Relaxed structures: amorphous SiO2/HfO2 with an oxide layer of 75% Y and 25% Sn

Each slab has the added oxide between SiO2 below and HfO2 above. Learned potentials melted, quenched and relaxed it. DFT then relaxed only its middle, for up to 12 steps.

A slab (Hf24O109Si24Sn2Y6), relaxed in r2SCAN:
165
Lattice="10.5 0 0 0 10.5 0 0 0 29" pbc="T T F"
O 0.847 8.879 5.046
O 0.932 1.259 5.261
O 0.265 6.257 5.373
O 2.784 7.264 5.388
Si 1.23 7.497 5.816
Si 0.783 10.255 5.897
O 1.045 3.868 5.966
O 8.918 4.305 6.035
O 5.348 8.243 5.998
O 4.71 5.647 6.126
Si 4.135 7.156 6.245
Si 10.377 4.962 6.279
Si 1.398 2.364 6.39
O 9.794 10.191 6.493
O 8.168 1.87 6.616
O 2.973 2.084 6.692
O 4.761 0.127 6.782
O 6.418 3.913 6.813
O 2.071 10.156 6.915
Si 7.937 3.423 6.99
O 7.31 9.97 6.998
Si 5.804 9.42 7.066
Si 8.584 0.428 7.24
Si 3.33 0.616 7.321
Si 5.347 4.935 7.441
O 1.03 7.616 7.445
O 0.608 2.029 7.771
O 10.328 5.417 7.842
O 3.703 7.353 7.804
O 4.253 4.157 8.351
O 5.888 6.121 8.463
O 8.192 3.64 8.563
Si 0.256 6.779 8.61
O 5.713 8.797 8.57
O 9.165 0.664 8.762
O 3.46 0.611 8.929
Si 4.938 7.411 8.86
Si 8.678 2.244 9.381
Si 0.876 2.313 9.358
O 1.974 3.474 9.49
O 1.587 6.453 9.57
O 9.604 7.196 9.64
Si 3.539 3.798 9.755
O 1.224 0.932 10.097
O 10.027 2.784 10.104
O 7.389 1.917 10.187
O 4.079 7.547 10.24
Si 4.129 0.9 10.367
O 4.136 2.483 10.44
Si 2.456 7.416 10.514
O 1.704 8.85 10.527
O 5.542 0.355 10.86
O 3.728 4.934 10.897
Si 8.999 6.928 11.212
Si 1.471 10.302 11.18
O 7.802 7.969 11.346
Si 6.697 1.382 11.536
O 3.138 0.154 11.553
O 8.593 5.385 11.573
O 2.401 6.837 12.052
O 6.08 2.644 12.243
Si 3.088 5.355 12.332
O 10.234 7.115 12.315
O 7.695 0.43 12.356
O 0.502 10.297 12.433
O 2.011 4.294 12.89
O 8.877 3.071 13.01
Y 10.227 4.675 12.979
Y 6.937 8.886 13.032
Y 7.017 4.276 13.184
Si 3.625 0.189 13.292
O 3.34 1.77 13.402
O 4.163 5.665 13.494
O 5.08 10.097 13.635
Y 0.9 8.339 13.723
Y 9.327 1.06 13.772
O 7.427 6.871 14.037
O 2.678 9.598 13.979
O 8.177 9.714 14.584
Sn 2.528 2.982 14.727
O 0.537 3.19 14.813
O 6.016 3.391 14.841
O 9.057 5.12 14.959
Si 3.584 6.007 15.047
O 2.037 6.71 15.101
Si 8.47 6.642 15.235
O 9.923 7.546 15.236
O 0.124 10.323 15.446
O 8.573 2.013 15.622
O 4.569 7.101 15.632
O 3.301 4.521 15.67
O 2.699 1.389 15.946
Y 4.399 9.249 15.898
Hf 6.619 2.287 16.246
Sn 9.064 9.206 16.258
Hf 9.652 3.549 16.36
O 5.936 0.403 16.522
O 7.884 7.316 16.642
O 2.358 9.03 16.79
Hf 1.464 0.325 16.928
O 7.775 3.952 17.053
Hf 1.264 7.147 17.053
O 0.251 2.228 17.548
O 10.375 5.504 17.51
O 5.039 2.779 17.716
O 10.466 8.62 17.724
O 5.43 8.788 17.749
O 8.56 10.292 17.826
O 5.274 5.436 18.064
O 2.431 6.457 18.395
Hf 6.327 7.177 18.439
Hf 6.528 10.444 18.447
O 7.197 1.931 18.584
O 2.386 1.019 18.721
Hf 6.613 3.863 18.705
O 7.681 5.613 19.175
Hf 4.023 2.108 19.335
O 7.488 8.669 19.347
Hf 0.878 2.246 19.447
Hf 9.61 5.628 19.42
O 2.53 3.567 19.487
Hf 3.797 5.498 19.486
Hf 9.43 9.214 19.491
O 10.452 0.412 19.947
O 5.182 0.519 19.858
O 10.299 3.872 19.976
O 5.036 7.074 19.975
O 10.266 7.401 19.984
O 5.088 3.828 20.074
O 9.063 2.121 21.646
O 3.816 2.123 21.65
O 3.811 5.615 21.652
O 9.061 5.615 21.654
O 3.815 9.114 21.653
O 9.063 9.112 21.652
O 1.089 2.118 21.847
O 6.34 2.116 21.842
O 6.338 5.615 21.849
O 1.089 9.114 21.85
O 6.339 9.115 21.847
O 1.087 5.617 21.855
Hf 5.227 0.366 22.136
Hf 10.477 0.366 22.134
Hf 5.223 3.865 22.135
Hf 10.474 3.866 22.139
Hf 5.224 7.364 22.136
Hf 10.474 7.366 22.142
Hf 2.561 2.117 23.234
Hf 7.811 2.117 23.231
Hf 2.56 5.615 23.239
Hf 7.809 5.614 23.237
Hf 2.56 9.114 23.237
Hf 7.809 9.114 23.235
O 3.854 0.368 23.606
O 9.103 0.368 23.601
O 3.852 3.865 23.608
O 9.103 3.865 23.611
O 3.851 7.365 23.607
O 9.101 7.366 23.612
O 1.414 0.367 23.66
O 6.664 0.368 23.66
O 1.411 3.864 23.666
O 6.661 3.864 23.66
O 1.411 7.368 23.67
O 6.661 7.366 23.663
